Relaxed surfaces of Zr2Nb2C3 (C2/m)

Miller indices refer to the conventional cell with roughly a = 11.0 Å, b = 3.3 Å, c = 5.6 Å, beta = 103.8°. A slab's termination, or an adsorbate's site, needn't be the most stable one. Unless it was free, the lattice is the bulk crystal's, which may come from another functional.

A (31-1) slab with O added as an adsorbate (C12Nb8OZr8), relaxed in RPBE with the first 14 atoms held:
29
Lattice="6.4782 0 0 2.8289 6.4331 0 0 0 22.3871" pbc="T T F"
C 2.852 6.43 6.315
C 2.978 3.209 6.383
C 6.309 3.205 6.362
Zr 4.725 1.56 6.492
Nb 1.33 1.727 6.484
Zr 4.577 4.846 6.504
Nb 7.959 4.706 6.622
Nb 6.215 3.251 8.618
C 4.797 1.571 8.74
Zr 0.104 0.015 8.778
Zr 3.048 3.133 8.822
C 4.626 4.79 8.775
C 7.821 4.793 8.768
Nb 6.238 6.31 8.901
Nb 4.536 4.861 10.98
Zr 4.895 1.595 11.061
Zr 7.838 4.721 11.095
C 2.945 6.366 11.12
C 6.142 6.379 11.11
C 3.151 3.169 11.156
Nb 1.708 1.498 11.252
Nb 0.007 -0.001 13.256
Nb 6.619 2.986 13.388
Zr 3.233 3.2 13.379
Zr 6.164 6.322 13.36
C 1.62 1.543 13.513
C 4.987 1.528 13.514
C 7.885 4.735 13.525
O 4.535 4.896 13.596
